Relaxed structures from a DFT study of one Ar atom in amorphous AlN

They can include metastable forms, forms that only their symmetry keeps from distorting, and reference structures, such as a clean host or a free molecule. Many lattices were held, and may come from another functional. Learned potentials proposed many of the starting structures, and made any amorphous part.

A cell of the film (54 Al and 54 N atoms), relaxed in r2SCAN+rVV10:
108
Lattice="10.7071 0.0089 -0.0502 0.0083 10.5959 -0.0357 -0.0521 -0.0339 10.4276" pbc="T T T"
Al 9.741 8.948 0.026
Al 1.842 9.582 0.043
N 4.449 5.411 0.148
Al 3.641 7.241 0.068
Al 4.621 9.964 0.199
Al 6.031 1.774 0.342
N 0.112 6.041 0.426
N 5.112 8.227 0.431
Al 6.831 8.675 0.511
N 4.098 1.996 0.573
Al 0.533 4.23 0.771
Al 8.928 6.203 0.75
Al 3.622 3.822 0.917
N 6.722 3.398 0.99
Al 8.62 3.263 1.105
N 8.435 8.015 1.148
N 0.535 8.998 1.15
N 3.176 10.016 1.323
N 6.464 10.593 1.272
Al 8.484 0.313 1.461
Al 0.907 7.218 1.644
N 2.809 7.108 1.815
N 8.659 4.903 2.042
Al 4.254 5.967 2.015
Al 3.232 1.113 2.061
N 9 1.908 2.27
Al 7.001 4.4 2.622
N 0.587 3.989 2.743
N 3.661 4.377 2.736
Al 3.193 8.705 2.695
N 5.911 5.892 2.778
Al 0.586 10.034 2.76
N 10.405 7.023 3.035
Al 8.943 8.243 2.958
N 9.397 10.051 2.99
N 1.515 1.145 3.082
Al 5.68 10.443 3.063
Al -0.013 2.291 3.285
Al 9.978 5.228 3.277
N 4.466 1.241 3.447
N 4.825 8.822 3.645
Al 2.125 4.317 3.839
Al 8.57 0.942 3.853
Al 5.957 7.329 3.903
N 1.667 8.971 3.892
Al 5.055 4.703 4.127
N 6.637 3.559 4.308
N 6.906 0.404 4.434
N 7.687 7.962 4.397
Al 2.915 1.412 4.511
Al 0.808 7.413 4.487
Al 5.766 1.908 4.729
N 9.58 2.032 4.943
N 1.645 5.788 4.972
N 2.778 3.128 5.072
N 9.371 5.088 5.052
N 4.898 6.188 5.271
Al 8.399 3.545 5.393
Al 4.304 9.148 5.434
Al 8.646 6.789 5.514
Al 7.32 9.577 5.582
Al 1.866 9.559 5.659
N 3.297 0.117 5.814
Al 3.131 6.24 6.014
N 10.354 7.489 5.966
Al 0.175 5.601 6.186
N 2.87 8.1 6.283
N 5.817 8.926 6.45
Al 9.818 0.955 6.467
N 5.209 2.127 6.54
Al 3.629 3.231 6.64
Al 5.802 7.031 6.644
N 0.587 10.268 6.714
N 8.572 10.182 6.894
N 7.566 6.601 7.029
Al 10.072 8.921 7.125
N 8.136 3.506 7.273
Al 4.129 0.777 7.373
N 3.165 4.896 7.423
Al 6.464 2.638 7.839
Al 1.282 0.939 7.888
N 10.427 1.92 7.925
N 2.759 2.128 7.953
N 0.28 5.016 7.99
Al 7.411 5.04 7.976
Al 3.195 8.307 8.059
N 4.744 7.164 8.196
Al 9.73 3.557 8.335
Al 5.591 8.858 8.34
Al 1.852 4.054 8.406
N 5.843 4.262 8.54
Al 4.443 5.404 8.619
Al 7.852 -0.017 8.745
Al 8.115 7.391 8.66
N 4.117 9.984 8.687
N 9.89 8.008 8.791
N 6.611 1.315 9.076
N 7.192 8.901 9.14
Al 0.477 6.677 9.168
N 2.111 7.809 9.444
N 7.792 5.809 9.691
N 1.347 0.595 9.758
Al 10.33 1.398 9.765
Al 2.641 1.923 9.811
N 9.12 0.073 10.184
N 9.854 3.177 10.231
N 2.019 3.669 10.255
Al 6.272 4.798 10.291

A cell of the film (54 Al and 54 N atoms), relaxed in r2SCAN+rVV10:
108
Lattice="10.6413 0.0324 0.0757 0.0326 10.4312 -0.0131 0.0766 -0.0125 10.5771" pbc="T T T"
Al 8.02 2.432 0.238
N 0.073 7.604 0.162
Al 9.362 9.022 0.221
N 3.68 2.52 0.434
N 0.295 4.584 0.424
Al 3.341 9.026 0.436
Al 9.646 6.076 0.57
N 0.828 1.362 0.937
Al 5.579 2.259 0.908
N 4.952 9.478 0.952
N 6.93 3.656 1.121
N 3.007 5.255 1.382
Al 0.074 3.07 1.51
N 5.964 6.112 1.585
Al 7.142 7.566 1.667
N 9.067 2.216 1.83
Al 0.581 8.181 1.863
Al 1.264 5.248 1.97
N 2.215 9.069 1.996
N 9.71 9.466 2.03
Al 3.071 3.381 2.06
Al 10.101 0.765 2.19
N 8.644 6.303 2.252
Al 1.9 0.419 2.372
Al 7.273 4.973 2.437
N 6.016 1.408 2.531
Al 4.418 5.668 2.525
Al 5.566 10.043 2.491
N 1.22 3.638 2.88
N 0.715 6.655 3.001
N 6.93 8.869 2.961
N 2.998 1.646 3.052
Al 7.622 2.283 3.053
N 4.525 3.909 3.273
Al 4.652 2.03 3.526
Al 8.483 9.586 3.501
Al 3.122 8.49 3.555
N 0.483 0.731 3.772
Al 9.637 6.778 3.817
N 3.737 6.707 3.936
N 4.469 9.59 3.954
Al 1.674 2.322 4.134
N 7.376 3.951 4.112
N 8.222 0.944 4.316
Al 1.903 6.518 4.478
Al 6.028 8.563 4.523
N 9.35 8.509 4.696
Al 5.613 3.935 4.782
N 1.798 8.373 4.894
Al 0.317 9.429 4.927
Al 9.825 1.32 5.179
N 5.148 1.955 5.311
N 6.495 6.974 5.329
Al 4.414 0.012 5.574
Al 6.842 1.033 5.59
Al 8.552 4.415 5.578
N 9.439 6.056 5.594
Al 4.761 6.521 5.564
Al 8.207 7.486 5.931
N 6.179 9.806 5.857
N 2.085 2.569 5.984
N 9.787 2.972 5.951
N 1.64 5.465 5.968
Al 0.718 3.855 6.391
N 4.721 4.625 6.379
N 10.599 0.184 6.518
Al 3.933 2.734 6.528
Al 2.364 8.473 6.647
N 3.036 10.249 6.794
Al 0.205 6.334 6.886
N 3.748 7.238 6.985
Al 1.557 1.093 7.091
Al 3.068 5.505 7.191
N 7.788 4.221 7.276
N 7.354 1.199 7.384
Al 8.636 2.489 7.472
Al 6.918 9.706 7.498
N 0.784 7.998 7.641
N 8.29 8.374 7.626
Al 6.131 4.895 7.801
Al 9.98 9.317 7.762
N 10.68 4.83 8.024
N 4.341 1.898 8.162
Al 3.903 0.067 8.431
Al 4.648 7.677 8.596
Al 6.193 1.979 8.675
Al 9.003 4.554 8.734
N 5.475 9.421 8.651
N 1.347 2.113 8.816
N 2.852 4.693 8.896
N 5.981 6.438 8.868
Al 7.612 7.322 9.14
Al 1.067 4.004 9.243
N 9.18 2.679 9.305
N 5.848 3.783 9.26
Al 4.072 3.331 9.368
Al 1.312 8.483 9.44
N 10.2 10.009 9.457
Al 10.503 1.343 9.679
N 2.635 10.113 9.716
N 3.128 7.592 9.817
N 8.366 5.76 9.914
N 6.711 1.208 10.29
Al 2.359 1.401 10.297
Al 3.042 5.89 10.295
Al 6.308 9.796 10.329
Al 6.549 5.116 10.476
N 7.673 8.48 10.616

A cell of the film with one added Ar (54 Al, 1 Ar and 54 N atoms), relaxed in r2SCAN+rVV10:
109
Lattice="10.6413 0.0324 0.0757 0.0326 10.4312 -0.0131 0.0766 -0.0125 10.5771" pbc="T T T"
N 7.592 8.506 0.044
N 0.066 7.6 0.158
Al 9.362 9.022 0.226
Al 8.037 2.424 0.253
N 3.701 2.482 0.408
N 0.292 4.586 0.42
Al 3.342 9.019 0.415
Al 9.635 6.086 0.598
N 0.848 1.308 0.906
Al 5.594 2.24 0.899
N 4.947 9.482 0.944
N 6.947 3.646 1.169
N 3.074 5.263 1.313
Al 0.163 3.018 1.427
N 5.957 6.125 1.595
Al 7.145 7.582 1.673
N 9.1 2.194 1.803
Al 1.345 5.236 1.909
Al 0.587 8.16 1.856
Al 3.153 3.354 2
N 2.222 9.037 1.981
N 9.721 9.455 2.042
Al 10.117 0.753 2.189
Al 1.919 0.388 2.347
N 8.607 6.361 2.267
N 6.033 1.388 2.52
Al 7.227 5.002 2.482
Al 4.415 5.667 2.518
Al 5.552 10.03 2.492
N 1.437 3.558 2.717
N 3.067 1.542 3.045
Al 7.612 2.299 3.027
N 0.708 6.615 2.983
N 6.934 8.885 2.964
N 4.521 3.892 3.251
Al 4.684 2.017 3.518
Al 3.119 8.468 3.548
Al 8.477 9.616 3.503
Ar 9.859 4.228 3.652
N 0.493 0.758 3.769
Al 9.615 6.845 3.837
N 3.716 6.678 3.935
N 4.477 9.543 3.963
Al 1.765 2.295 4.089
N 7.28 3.964 4.177
N 8.233 0.982 4.317
Al 1.885 6.506 4.472
Al 6.042 8.575 4.529
N 9.339 8.547 4.713
Al 5.544 3.927 4.797
N 1.782 8.365 4.878
Al 0.318 9.448 4.919
Al 9.829 1.342 5.208
N 5.129 1.954 5.312
N 6.483 6.995 5.348
Al 4.417 0.013 5.556
Al 6.846 1.065 5.591
Al 4.753 6.535 5.559
Al 8.464 4.453 5.674
N 9.384 6.103 5.654
N 6.194 9.831 5.849
N 2.075 2.567 5.964
N 1.598 5.449 5.958
Al 8.185 7.524 5.962
N 9.744 2.964 6.056
Al 0.697 3.832 6.441
N 4.693 4.624 6.391
N 10.607 0.183 6.518
Al 3.916 2.725 6.533
Al 2.35 8.475 6.634
N 3.037 10.25 6.776
Al 0.176 6.338 6.891
N 3.729 7.237 6.97
Al 1.556 1.088 7.078
Al 3.045 5.503 7.168
N 7.338 1.215 7.394
N 7.753 4.226 7.356
Al 8.621 2.491 7.524
Al 6.912 9.732 7.499
N 0.777 8 7.633
N 8.274 8.4 7.648
Al 6.096 4.902 7.839
Al 9.976 9.319 7.76
N 10.669 4.849 8.048
N 4.339 1.902 8.16
Al 3.903 0.066 8.413
Al 4.641 7.695 8.572
N 5.471 9.431 8.643
Al 6.183 1.991 8.684
N 1.348 2.121 8.805
Al 9.002 4.562 8.774
N 2.85 4.69 8.873
N 5.959 6.451 8.883
Al 1.069 4.022 9.246
Al 7.597 7.331 9.154
N 9.192 2.682 9.332
N 5.829 3.79 9.305
Al 4.061 3.328 9.365
Al 1.305 8.479 9.429
N 10.203 10.001 9.455
Al 10.511 1.331 9.674
N 2.637 10.105 9.691
N 3.124 7.605 9.782
N 8.35 5.769 9.944
Al 3.112 5.904 10.241
N 6.722 1.211 10.285
Al 2.372 1.384 10.273
Al 6.307 9.802 10.326
Al 6.551 5.115 10.513

A cell of the film with one added Ar (54 Al, 1 Ar and 54 N atoms), relaxed in r2SCAN+rVV10:
109
Lattice="10.6413 0.0324 0.0757 0.0326 10.4312 -0.0131 0.0766 -0.0125 10.5771" pbc="T T T"
Al 8.034 2.44 0.298
N 0.033 7.524 0.279
Al 9.383 8.971 0.252
N 3.742 2.535 0.384
N 0.553 4.666 0.399
Al 3.372 8.967 0.508
Al 9.702 5.955 0.687
Al 5.593 2.258 0.819
N 0.813 1.403 0.935
N 5.136 9.16 0.987
N 6.87 3.628 1.159
Al 10.585 3.143 1.429
Al 6.526 7.897 1.449
N 2.986 5.218 1.533
N 6.038 6.126 1.682
N 8.999 2.21 1.916
Al 3.304 3.435 1.95
Al 0.631 8.238 1.907
N 9.723 9.51 1.999
Al 1.234 5.217 2.148
N 2.275 9.16 2.057
Al 10.086 0.804 2.23
Al 1.863 0.51 2.369
N 5.919 1.384 2.462
Al 7.29 4.915 2.483
Al 5.587 10.035 2.521
Al 4.456 5.675 2.613
N 9.031 5.655 2.569
N 2.847 1.896 2.958
N 0.853 6.753 3.042
N 6.941 8.825 3.023
Al 7.542 2.195 3.08
N 0.625 3.741 3.089
N 4.607 3.914 3.297
Al 4.549 1.995 3.499
Al 8.529 9.551 3.512
Al 3.16 8.549 3.62
N 0.491 0.744 3.78
Al 9.756 6.945 3.885
N 3.828 6.766 4.002
N 4.502 9.676 3.989
Al 1.49 2.404 4.126
Al 9.655 4.412 4.074
N 7.392 3.863 4.197
N 8.155 0.889 4.353
Al 1.967 6.585 4.543
N 9.54 8.593 4.628
Al 6.097 8.674 4.632
Al 5.604 3.794 4.875
Al 0.419 9.488 4.909
N 1.897 8.416 4.972
Al 9.768 1.29 5.235
N 4.969 1.901 5.252
N 9.627 5.922 5.406
N 9.866 3.113 5.504
Al 4.395 0.072 5.637
Al 6.792 1.129 5.656
Al 4.712 6.519 5.672
N 6.404 7.222 5.767
N 2.03 2.555 5.975
N 1.686 5.442 5.957
N 6.176 9.923 6.015
Al 8.146 3.639 6.1
Al 0.683 3.854 6.331
Al 8.124 6.598 6.328
N 4.709 4.646 6.403
N 10.627 0.152 6.526
Al 3.858 2.725 6.526
Al 2.385 8.465 6.738
N 7.098 2.406 6.885
Al 0.228 6.272 6.858
N 3.037 10.243 6.854
Al 1.547 1.063 7.096
N 3.713 7.192 7.123
Al 6.582 8.634 7.227
N 7.828 5.01 7.293
Al 3.019 5.467 7.258
N 8.38 7.988 7.645
N 0.824 7.888 7.674
Al 10.01 9.142 7.714
Al 6.078 5.03 7.865
N 10.644 4.732 7.961
Ar 8.216 0.355 8.08
N 4.361 1.927 8.139
Al 3.974 0.073 8.441
Al 6.228 2.211 8.5
N 5.41 9.242 8.62
Al 8.979 4.43 8.737
N 1.392 1.995 8.804
Al 4.495 7.563 8.819
N 2.767 4.64 8.922
N 5.978 6.498 9.038
Al 0.967 3.834 9.182
Al 4.074 3.369 9.333
N 5.841 3.872 9.272
Al 7.731 7.176 9.253
Al 1.228 8.4 9.505
N 10.395 9.844 9.472
Al 10.558 1.253 9.716
N 9.438 2.777 9.679
N 2.853 10.141 9.836
N 2.964 7.48 10.002
N 6.679 1.25 10.149
N 8.412 5.631 10.066
Al 6.333 9.795 10.163
Al 2.408 1.402 10.303
Al 2.544 5.746 10.422
Al 6.559 5.111 10.543
N 7.691 8.504 10.583

A cell of the film with one added Ar (54 Al, 1 Ar and 54 N atoms), relaxed in r2SCAN+rVV10:
109
Lattice="10.6413 0.0324 0.0757 0.0326 10.4312 -0.0131 0.0766 -0.0125 10.5771" pbc="T T T"
N 0.17 7.467 0.084
Al 9.421 8.898 0.116
Al 8.031 2.442 0.345
Al 3.38 9.02 0.423
N 3.656 2.493 0.477
N 0.248 4.484 0.496
Al 9.676 6.014 0.566
N 0.767 1.279 0.949
N 5.088 9.31 0.917
Al 5.571 2.365 0.991
N 6.984 3.728 1.234
Al 6.306 7.893 1.251
N 2.97 5.207 1.368
N 5.848 6.133 1.456
Al 0.02 2.965 1.582
Al 0.699 8.049 1.8
N 9.011 2.136 1.945
N 9.824 9.258 1.895
Al 1.254 5.147 1.98
N 2.279 9.047 1.981
Al 3.017 3.318 2.085
Al 9.989 0.607 2.21
N 8.818 6.336 2.338
Al 1.818 0.383 2.391
Al 7.256 5.258 2.434
Al 4.363 5.624 2.514
Al 5.602 10.08 2.499
N 6.009 1.453 2.593
Al 8.583 8.222 2.844
N 6.815 8.643 2.834
N 1.184 3.562 2.918
N 0.85 6.567 3.022
N 2.96 1.572 3.083
Al 7.524 2.651 3.097
N 4.426 3.882 3.259
Al 4.605 2.023 3.574
Al 3.16 8.505 3.573
Ar 8.224 0.034 3.8
N 0.382 0.695 3.779
N 3.806 6.714 3.946
Al 9.862 6.437 3.974
N 4.512 9.613 3.955
N 7.182 4.364 4.065
Al 1.658 2.279 4.183
Al 2 6.51 4.511
N 9.41 8.208 4.55
Al 6.106 8.628 4.534
Al 5.508 4.035 4.761
Al 0.232 9.362 4.835
N 8.119 2.201 4.896
N 1.805 8.385 4.861
Al 9.807 1.441 5.295
N 5.074 2.043 5.358
N 6.498 7.103 5.439
Al 4.456 0.08 5.564
Al 8.497 4.097 5.589
Al 4.801 6.593 5.604
N 9.446 5.819 5.687
Al 6.788 1.355 5.806
N 6.298 10.006 5.755
Al 8.268 7.349 5.888
N 2.125 2.576 6.002
N 1.68 5.481 6.012
N 10.014 2.901 6.337
N 4.711 4.678 6.416
N 10.55 0.098 6.456
Al 0.819 3.877 6.535
Al 3.91 2.783 6.585
Al 2.36 8.52 6.61
N 3.039 10.288 6.771
Al 0.222 6.304 6.934
N 3.744 7.293 6.984
Al 1.503 1.11 7.064
Al 3.096 5.554 7.233
N 7.767 4.115 7.355
Al 6.956 9.703 7.417
N 7.347 1.162 7.579
Al 8.676 2.41 7.608
N 0.824 7.987 7.62
N 8.34 8.338 7.557
Al 10.012 9.276 7.732
Al 6.136 4.88 7.824
N 0.084 4.857 8.073
N 4.359 1.938 8.2
Al 3.907 0.109 8.398
Al 4.677 7.706 8.562
N 5.486 9.456 8.584
Al 9.022 4.537 8.748
Al 6.194 2.038 8.76
N 1.349 2.088 8.85
N 6.005 6.461 8.829
N 2.843 4.693 8.921
Al 7.643 7.307 9.067
N 5.812 3.822 9.346
Al 1.053 3.977 9.327
N 9.203 2.658 9.427
Al 4.044 3.338 9.421
Al 1.362 8.437 9.403
N 10.268 9.954 9.428
Al 10.516 1.299 9.737
N 2.71 10.118 9.733
N 3.193 7.588 9.821
N 8.367 5.756 9.929
Al 6.356 9.907 10.204
Al 2.348 1.377 10.325
Al 3.036 5.893 10.305
N 6.667 1.284 10.392
Al 6.567 5.128 10.479
N 7.656 8.524 10.505

A cell of the film with one added Ar (54 Al, 1 Ar and 54 N atoms), relaxed in r2SCAN+rVV10:
109
Lattice="10.6413 0.0324 0.0757 0.0326 10.4312 -0.0131 0.0766 -0.0125 10.5771" pbc="T T T"
Al 9.331 9.137 0.09
Al 8.04 2.453 0.321
N 0.041 7.693 0.284
N 3.726 2.501 0.407
N 0.291 4.577 0.417
Al 3.342 9.054 0.493
Al 9.68 6.113 0.632
N 0.833 1.454 0.762
Al 5.572 2.32 0.935
N 5.063 9.274 1.032
N 6.907 3.704 1.21
N 3.061 5.158 1.328
Al 6.3 7.882 1.397
Al 0.058 2.977 1.502
N 5.896 6.112 1.548
N 9.224 9.947 1.632
N 9.025 2.397 1.931
Al 1.334 5.103 1.917
Al 3.049 3.274 2.025
Al 0.681 8.052 2.043
N 2.201 9.123 2.023
Al 1.589 0.488 2.211
N 8.792 6.37 2.349
N 5.991 1.449 2.543
Al 7.317 5.193 2.457
Al 4.389 5.581 2.53
Al 8.625 8.502 2.561
Al 5.664 10.085 2.571
Al 9.365 0.811 2.789
N 1.242 3.538 2.827
N 2.935 1.52 2.977
Al 7.505 2.562 3.033
N 0.983 6.421 3.024
N 6.877 8.703 2.979
N 4.451 3.847 3.286
Al 4.563 1.961 3.532
Al 3.174 8.539 3.554
N 10.153 8.472 3.588
N 0.39 0.811 3.754
Al 9.932 6.643 3.835
N 3.85 6.718 3.932
N 4.521 9.627 3.969
Al 1.676 2.279 4.093
N 7.306 4.156 4.141
N 8.22 1.284 4.338
Al 2.055 6.476 4.495
Al 6.048 8.565 4.598
Al 0.521 9.505 4.644
Al 5.545 3.929 4.775
N 1.918 8.353 4.92
Al 9.831 1.385 5.266
N 5.117 1.979 5.309
Ar 8.549 9.185 5.316
N 6.434 6.977 5.469
Al 4.389 0.037 5.594
Al 6.83 1.099 5.579
Al 8.581 4.438 5.57
N 9.46 6.173 5.622
Al 4.729 6.51 5.607
N 2.09 2.539 5.944
N 6.123 9.869 5.918
N 9.807 3.03 6.043
N 1.677 5.449 5.994
N 10.643 0.102 6.414
N 4.703 4.623 6.404
Al 7.971 7.035 6.364
Al 3.911 2.738 6.535
Al 0.775 3.831 6.463
Al 2.376 8.477 6.677
N 3.029 10.255 6.819
Al 0.271 6.337 6.918
N 3.745 7.237 7.034
Al 1.542 1.073 7.064
Al 3.074 5.509 7.238
N 7.826 4.393 7.296
N 7.369 1.245 7.392
Al 8.634 2.561 7.528
Al 6.904 9.712 7.536
N 0.832 7.968 7.681
Al 10.056 9.268 7.714
Al 6.109 4.913 7.825
N 8.28 8.282 7.758
N 10.703 4.861 8.062
N 4.354 1.922 8.165
Al 3.907 0.098 8.431
Al 4.633 7.699 8.632
Al 6.197 1.989 8.694
N 1.335 2.124 8.724
N 5.462 9.456 8.69
Al 9.049 4.588 8.822
N 2.865 4.693 8.913
N 5.962 6.447 8.903
Al 7.592 7.291 9.249
N 5.885 3.789 9.268
Al 1.076 3.997 9.271
N 10.309 10.004 9.343
N 9.169 2.7 9.351
Al 4.101 3.354 9.375
Al 1.285 8.547 9.502
Al 10.545 1.341 9.747
N 2.712 10.147 9.762
N 3.139 7.613 9.881
N 8.365 5.758 10.008
Al 2.385 1.453 10.237
N 6.69 1.255 10.326
Al 3.048 5.895 10.302
Al 6.321 9.879 10.314
Al 6.554 5.093 10.515
N 7.592 8.501 10.613

A cell of the film (54 Al and 54 N atoms), relaxed in r2SCAN+rVV10:
108
Lattice="10.6413 0.0324 0.0757 0.0326 10.4312 -0.0131 0.0766 -0.0125 10.5771" pbc="T T T"
N 0.114 7.551 0.152
Al 9.408 9.013 0.203
Al 8.045 2.431 0.273
N 3.709 2.556 0.421
Al 3.365 9.052 0.437
N 0.223 4.512 0.474
Al 9.664 6.067 0.61
N 0.867 1.409 0.811
Al 5.577 2.395 0.9
N 5.088 9.283 0.936
N 7.007 3.73 1.206
Al 6.359 7.921 1.317
N 2.954 5.224 1.377
Al 0.026 2.901 1.541
N 5.903 6.143 1.542
N 9.012 2.084 1.838
Al 0.663 8.121 1.848
Al 3.001 3.322 2.041
Al 1.219 5.152 1.983
N 2.23 9.108 1.97
N 9.781 9.387 1.999
Al 1.607 0.449 2.267
N 8.786 6.385 2.416
N 5.96 1.478 2.496
Al 7.299 5.182 2.491
Al 4.358 5.631 2.522
Al 5.6 10.123 2.482
Al 9.409 0.587 2.835
N 1.149 3.569 2.904
Al 8.581 8.338 2.924
N 6.887 8.835 2.85
N 2.903 1.565 2.994
Al 7.541 2.469 2.995
N 0.844 6.602 3.028
N 4.451 3.885 3.265
Al 4.551 1.994 3.509
Al 3.127 8.566 3.548
N 0.381 0.702 3.812
N 3.802 6.752 3.927
N 4.514 9.633 3.923
Al 9.875 6.554 3.99
Al 1.633 2.26 4.134
N 7.333 4.077 4.133
N 8.246 1.171 4.295
Al 2.013 6.531 4.502
Al 6.111 8.624 4.489
N 9.382 8.364 4.598
Al 5.563 3.927 4.759
N 1.809 8.398 4.882
Al 0.267 9.407 4.877
Al 9.803 1.343 5.281
N 5.132 1.976 5.283
N 6.545 7.032 5.31
Al 6.882 1.087 5.543
Al 4.449 0.039 5.556
Al 8.532 4.389 5.648
Al 4.821 6.572 5.559
N 9.479 5.988 5.715
N 6.224 9.86 5.816
Al 8.26 7.473 5.906
N 2.083 2.561 5.963
N 9.804 2.984 6.042
N 1.673 5.474 5.988
Al 0.744 3.856 6.434
N 4.74 4.652 6.383
N 10.593 0.145 6.517
Al 3.922 2.748 6.512
Al 2.38 8.506 6.631
N 3.061 10.278 6.774
Al 0.258 6.322 6.952
N 3.776 7.272 6.97
Al 1.551 1.096 7.082
Al 3.105 5.532 7.198
N 7.788 4.211 7.35
N 7.369 1.227 7.375
Al 6.959 9.735 7.449
Al 8.67 2.489 7.541
N 0.831 7.997 7.646
N 8.333 8.39 7.59
Al 6.141 4.924 7.827
Al 10.023 9.306 7.766
N 4.37 1.959 8.147
N 10.706 4.837 8.079
Al 3.937 0.123 8.392
Al 4.665 7.717 8.58
N 5.499 9.474 8.604
Al 6.211 2.052 8.653
N 1.363 2.106 8.768
Al 9.032 4.558 8.792
N 2.846 4.722 8.905
N 6.013 6.493 8.853
Al 7.653 7.348 9.107
N 5.852 3.837 9.316
Al 1.061 3.972 9.286
N 9.211 2.666 9.353
Al 4.077 3.38 9.366
Al 1.325 8.498 9.443
N 10.3 9.971 9.457
N 2.75 10.157 9.721
Al 10.576 1.318 9.78
N 3.164 7.612 9.831
N 8.377 5.794 9.951
Al 6.342 9.91 10.226
N 6.677 1.293 10.293
Al 2.412 1.441 10.268
Al 2.998 5.912 10.309
Al 6.587 5.149 10.501
N 7.667 8.562 10.541

A cell of the film (54 Al and 54 N atoms), relaxed in r2SCAN+rVV10:
108
Lattice="10.48 -0.0149 0.0319 -0.0149 10.6329 0.0614 0.0319 0.0614 10.5229" pbc="T T T"
Al 6.402 7.098 0.088
N 7.027 8.834 0.118
N 5.458 4.018 0.188
Al 3.645 0.272 0.323
Al 0.763 0.867 0.325
Al 9.497 5.536 0.589
N 10.171 9.854 0.715
N 7.53 0.822 0.947
N 8.23 4.231 0.873
N 9.227 7.233 1.071
N 3.084 9.316 1.164
Al 2.15 4.252 1.291
Al 8.323 9.632 1.277
Al 9.613 3.195 1.52
Al 4.601 2.989 1.591
N 4.617 1.112 1.719
Al 6.669 4.555 1.709
N 0.379 4.846 1.724
Al 1.288 6.649 1.68
N 6.465 6.35 1.877
Al 4.555 6.597 1.896
N 1.441 0.965 2.081
N 2.902 5.792 2.186
Al 6.463 1.445 2.334
Al 0.646 9.84 2.327
Al 8.073 7.087 2.48
N 2.992 3.208 2.561
N 6.043 3.273 2.762
N 1.12 8.045 2.856
Al 2.965 8.733 2.905
N 7.756 8.916 3.013
Al 3.196 1.277 3.088
N 4.559 7.743 3.342
N 9.686 2.97 3.389
Al 5.97 8.876 3.464
Al 0.462 1.569 3.572
Al 10.289 4.784 3.599
Al 2.812 4.688 3.757
N 9.022 6.216 3.877
N 10.206 10.412 3.927
N 7.304 1.008 3.954
Al 10.3 7.6 4.127
N 2.755 10.078 4.177
Al 8.442 10.179 4.32
Al 8.289 2.487 4.543
Al 5.451 3.511 4.501
N 4.448 1.882 4.629
N 1.214 5.182 4.787
N 4.203 4.88 5.022
Al 4.782 6.692 4.98
N 1.457 1.655 5.15
N 5.631 9.624 5.095
Al 5.873 0.843 5.163
Al 1.113 10.143 5.189
N 7.157 3.852 5.325
Al 7.969 5.587 5.412
Al 3.831 9.451 5.518
Al 1.746 6.837 5.739
N 0.515 8.195 5.656
N 6.526 6.783 5.822
Al 3.15 1.688 5.897
N 3.455 7.637 5.921
N 8.352 9.561 6.146
N 8.982 1.88 6.208
Al 6.767 8.628 6.174
Al 0.27 1.674 6.601
Al 0.484 4.712 6.619
N 9.236 5.367 6.736
N 3.714 0.079 6.933
N 6.381 1.463 6.857
Al 3.668 4.597 6.86
Al 7.611 2.977 6.952
Al 9.976 8.97 7.026
Al 7.998 0.514 7.065
N 0.659 10.478 7.122
N 3.582 2.819 7.436
N 1.911 5.821 7.389
N 0.697 3.123 7.72
Al 6.124 6.612 7.734
Al 3.299 7.145 7.698
Al 4.85 1.461 7.863
N 6.174 8.518 7.931
N 4.533 5.746 8.018
Al 2.176 10.353 8.196
Al 9.006 6.237 8.34
Al 4.692 9.559 8.302
N 9.437 8.08 8.594
N 3.085 8.706 8.661
Al 2.247 2.772 8.807
N 8.026 3.067 8.778
N 8.027 0.138 8.856
Al 7.802 8.932 8.921
Al 9.867 3.479 9.014
N 7.24 6.081 9.138
Al 1.398 5.69 9.272
N 4.964 0.367 9.399
N 10.12 5.241 9.423
N 2.219 0.994 9.605
Al 7.165 4.295 9.814
Al 4.292 5.196 9.828
Al 8.47 1.551 9.951
N 2.55 4.321 9.959
Al 6.527 10.638 10.24
N 1.43 7.197 10.395
Al 3.073 8.1 10.411
Al 10.291 8.222 10.357
N 10.101 2.302 10.504
N 4.541 6.925 10.569
